Relaxed structures: Fd-3m MgAl2O4(100) on I-4 ZnAl2Se4(001)

2 cells of MgAl2O4(100) on 2 of ZnAl2Se4(001), with [001] along [110]; the film is strained by −2.8% and −2.8% in the plane and +3.0% along its normal. The learned potential PET-MAD placed the film on the substrate, for up to three pairs of terminations. DFT then relaxed up to 6 Å on each side of the interface, with the rest of the substrate held and the rest of the film rigid, and the same atoms of each slab alone.

The interface (52 Al, 18 Mg, 72 O, 32 Se and 8 Zn atoms), relaxed in r2SCAN+rVV10:
182
Lattice="5.5429 5.5429 0 -5.5429 5.5429 0 0 0 53.76" pbc="T T F"
Se -1.39 4.227 6.733
Se -4.158 6.855 6.732
Se 1.331 6.907 7.072
Se -1.336 9.724 7.072
Zn -2.77 3.084 8.226
Zn -2.784 8.005 8.228
Al -5.26 5.55 8.262
Al -0.287 5.534 8.262
Al 2.771 5.547 8.258
Se -1.294 1.346 9.681
Se 1.293 4.197 9.678
Se -4.074 4.261 9.904
Se -1.47 6.825 9.902
Al -0.002 8.313 11.064
Al -0.002 2.77 11.183
Se -1.46 4.175 12.364
Se 4.083 4.175 12.364
Se -4.083 6.911 12.364
Se 1.46 6.911 12.364
Zn 0 0 13.799
Al -2.771 2.772 13.799
Al 2.771 2.771 13.799
Zn 0 5.543 13.799
Se -1.368 1.46 15.233
Se 1.368 4.083 15.233
Se -1.368 7.003 15.233
Se 1.368 9.626 15.233
Al -2.772 5.543 16.512
Al 2.771 5.543 16.512
Se 1.312 1.403 17.79
Se -1.312 4.14 17.79
Se 1.312 6.946 17.79
Se -1.312 9.683 17.79
Al 0 0 19.225
Zn -2.771 2.772 19.225
Zn 2.771 2.771 19.225
Al 0 5.543 19.225
Se -4.14 4.231 20.659
Se 1.403 4.231 20.659
Se -1.403 6.855 20.659
Se 4.14 6.855 20.659
Al -0.019 2.784 21.921
Al 0.021 8.303 21.953
Se 4.036 4.189 23.149
Se -1.488 4.196 23.176
Se 1.507 6.868 23.213
Se 1.358 1.368 23.26
Al 2.751 2.788 24.605
Zn 0.089 5.367 24.611
Al -2.792 2.797 24.655
Zn 5.25 5.723 24.68
Se -1.334 6.866 25.905
Se 1.095 9.619 25.865
Se 1.798 4.403 26.077
Se -1.308 1.825 26.269
Al -2.971 5.524 26.985
O -3.924 6.854 27.593
Al 2.363 2.891 27.848
O 1.218 7.166 27.821
O -2.182 4.309 27.997
Al 2.467 8.251 27.997
O -1.614 8.976 28.28
Mg -0.386 7.358 28.735
Mg 0.207 1.559 29.001
O 1.789 2.888 29.59
O 2.279 8.618 29.842
Al 3.815 4.32 29.87
Al -1.907 4.425 29.892
O 2.342 5.342 29.895
O -0.605 3.095 30.049
O -3.318 5.558 30.037
O -0.486 5.661 30.03
Al 0.862 4.377 30.107
O 5.138 5.572 30.065
O -0.354 8.579 30.304
Al 0.987 9.858 30.305
Mg 2.239 6.982 30.914
Mg -3.272 7.155 31.042
O 0.725 4.313 31.938
O 3.777 4.308 31.915
O -1.758 4.354 31.919
Al -0.574 2.94 32.041
Al -0.531 5.736 32.074
Al 4.997 5.723 32.112
Al -0.5 8.479 32.135
O 0.745 9.904 32.099
O 0.719 1.58 32.205
O -1.788 7.115 32.239
O 0.775 7.073 32.244
O 3.725 7.091 32.202
Mg 2.261 4.344 33.11
Mg -3.217 4.338 33.151
O -0.528 2.829 34.024
O -0.535 5.842 34.025
O 5.008 5.842 34.025
O -0.528 8.371 34.024
Al 0.854 1.564 34.169
Al -1.917 7.107 34.17
Al 0.854 7.107 34.169
Al 3.626 7.107 34.17
O 2.243 2.828 34.314
O -3.306 5.842 34.314
O 2.237 5.842 34.314
O 2.243 8.371 34.314
Mg -0.53 4.335 35.207
Mg -0.53 9.878 35.207
O 0.977 1.568 36.102
O -2.038 7.103 36.102
O 0.977 7.111 36.102
O 3.505 7.103 36.102
Al 2.242 2.95 36.246
Al -3.302 5.721 36.245
Al 2.241 5.721 36.245
Al 2.242 8.493 36.246
O -2.037 4.333 36.39
O 0.976 4.338 36.39
O 3.506 4.333 36.39
O 0.976 9.881 36.39
Mg -0.529 1.564 37.284
Mg -0.529 7.106 37.284
O 2.237 3.07 38.178
O -3.299 5.6 38.176
O 2.244 5.6 38.176
O 2.237 8.613 38.178
Al -1.918 4.335 38.321
Al 0.854 4.335 38.322
Al 3.625 4.335 38.321
Al 0.854 9.878 38.322
O -0.535 3.071 38.466
O -0.528 5.599 38.466
O 5.014 5.599 38.466
O -0.535 8.614 38.466
Mg -3.302 7.106 39.359
Mg 2.241 7.106 39.359
O -1.794 4.339 40.254
O 0.734 4.332 40.255
O 3.749 4.339 40.254
O 0.734 9.875 40.255
Al -0.531 2.949 40.397
Al -0.529 5.721 40.398
Al 5.014 5.721 40.398
Al -0.531 8.492 40.397
O 0.735 1.561 40.542
O -1.795 7.11 40.542
O 0.735 7.104 40.542
O 3.748 7.11 40.542
Mg -3.297 4.394 41.431
Mg 2.246 4.394 41.431
O -0.526 2.834 42.324
O -0.53 5.835 42.339
O 5.013 5.835 42.339
O -0.526 8.376 42.324
Al 0.838 1.544 42.46
Al -1.921 7.113 42.469
Al 0.838 7.087 42.46
Al 3.622 7.113 42.469
O 2.173 2.845 42.555
O 2.173 8.388 42.555
O -3.32 5.877 42.651
O 2.223 5.877 42.651
Mg -0.385 4.332 43.54
Mg -0.385 9.875 43.54
O -2.018 7.219 44.322
O 3.525 7.219 44.322
Al 2.201 3.027 44.368
Al 2.201 8.57 44.368
O 0.999 1.628 44.63
O 0.999 7.171 44.63
O -1.982 4.251 44.651
O 3.561 4.251 44.651
Al -3.208 5.815 44.731
Al 2.335 5.815 44.731
O 1.118 4.423 44.77
O 1.118 9.966 44.77
Mg -0.72 1.674 45.817
Mg -0.72 7.217 45.817
Al -1.552 4.395 46.396
Al 3.991 4.394 46.396
O -2.231 5.946 46.462
O 3.312 5.946 46.462
O -0.811 3.086 47.051
O -0.811 8.629 47.051

The strained slab of Fd-3m MgAl2O4(100) alone (36 Al, 18 Mg and 72 O atoms), relaxed in r2SCAN+rVV10:
126
Lattice="5.5429 5.5429 0 -5.5429 5.5429 0 0 0 33.6" pbc="T T F"
O 1.004 1.858 7.027
O 1.004 7.401 7.027
O -1.687 3.292 7.622
O -1.688 8.835 7.622
Al 2.303 2.624 7.66
Al 2.303 8.167 7.66
Mg -0.414 1.758 8.246
Mg -0.414 7.301 8.246
Al -1.815 4.243 9.348
Al 3.728 4.243 9.348
O -3.211 5.453 9.308
O 2.332 5.453 9.309
O 2.163 3.016 9.423
O 2.163 8.559 9.423
O -0.46 5.585 9.468
O 5.083 5.585 9.468
Al 0.937 4.374 9.714
Al 0.937 9.917 9.714
O -0.413 3.051 9.757
O -0.412 8.594 9.757
Mg -3.302 6.962 10.529
Mg 2.241 6.961 10.529
O -1.756 4.351 11.43
O 3.787 4.351 11.43
O 0.755 4.4 11.529
O 0.755 9.943 11.529
Al -0.52 2.954 11.611
Al -0.548 5.74 11.614
Al 4.995 5.739 11.614
Al -0.52 8.497 11.612
O -1.801 7.109 11.741
O 3.742 7.109 11.741
O 0.746 1.56 11.757
O 0.746 7.103 11.757
Mg -3.238 4.333 12.651
Mg 2.305 4.333 12.651
O -0.525 2.83 13.543
O -0.532 5.844 13.544
O 5.011 5.843 13.544
O -0.525 8.373 13.543
Al 0.857 1.565 13.688
Al -1.914 7.109 13.689
Al 0.857 7.108 13.688
Al 3.629 7.109 13.689
O 2.246 2.83 13.833
O -3.303 5.844 13.833
O 2.24 5.844 13.833
O 2.246 8.373 13.833
Mg -0.528 4.337 14.726
Mg -0.527 9.88 14.726
O 0.98 1.57 15.621
O -2.035 7.105 15.622
O 0.98 7.113 15.621
O 3.508 7.105 15.622
Al 2.245 2.951 15.765
Al -3.299 5.723 15.764
Al 2.244 5.723 15.764
Al 2.245 8.494 15.765
O -2.034 4.335 15.909
O 0.979 4.34 15.909
O 3.509 4.335 15.909
O 0.979 9.883 15.909
Mg -0.526 1.565 16.804
Mg -0.526 7.108 16.804
O 2.24 3.072 17.697
O -3.296 5.602 17.695
O 2.247 5.602 17.695
O 2.24 8.615 17.697
Al -1.915 4.337 17.841
Al 0.857 4.337 17.841
Al 3.628 4.337 17.841
Al 0.857 9.88 17.841
O -0.532 3.073 17.985
O -0.526 5.601 17.985
O 5.017 5.601 17.985
O -0.532 8.615 17.985
Mg -3.299 7.108 18.878
Mg 2.244 7.108 18.878
O -1.791 4.341 19.773
O 0.737 4.334 19.774
O 3.752 4.341 19.773
O 0.737 9.877 19.774
Al -0.528 2.951 19.916
Al -0.526 5.723 19.917
Al 5.016 5.723 19.917
Al -0.528 8.494 19.916
O 0.738 1.563 20.062
O -1.792 7.112 20.062
O 0.738 7.106 20.062
O 3.751 7.112 20.062
Mg -3.294 4.396 20.95
Mg 2.249 4.396 20.95
O -0.523 2.835 21.843
O -0.523 8.378 21.843
O -0.527 5.837 21.858
O 5.016 5.837 21.858
Al 0.841 1.546 21.98
Al -1.918 7.115 21.988
Al 0.841 7.088 21.98
Al 3.625 7.115 21.988
O 2.176 2.847 22.074
O 2.176 8.39 22.074
O -3.317 5.879 22.17
O 2.226 5.879 22.17
Mg -0.382 4.334 23.059
Mg -0.382 9.877 23.059
O -2.015 7.221 23.841
O 3.528 7.221 23.841
Al 2.204 3.029 23.888
Al 2.204 8.571 23.888
O 1.002 1.63 24.149
O 1.002 7.173 24.149
O -1.979 4.253 24.17
O 3.564 4.253 24.17
O -4.422 4.425 24.289
O 1.121 4.425 24.289
Al -3.205 5.817 24.25
Al 2.338 5.816 24.25
Mg -0.717 1.676 25.336
Mg -0.717 7.219 25.336
Al -1.549 4.396 25.916
Al 3.994 4.396 25.916
O -2.228 5.947 25.981
O 3.315 5.947 25.981
O -0.808 3.088 26.57
O -0.808 8.631 26.57
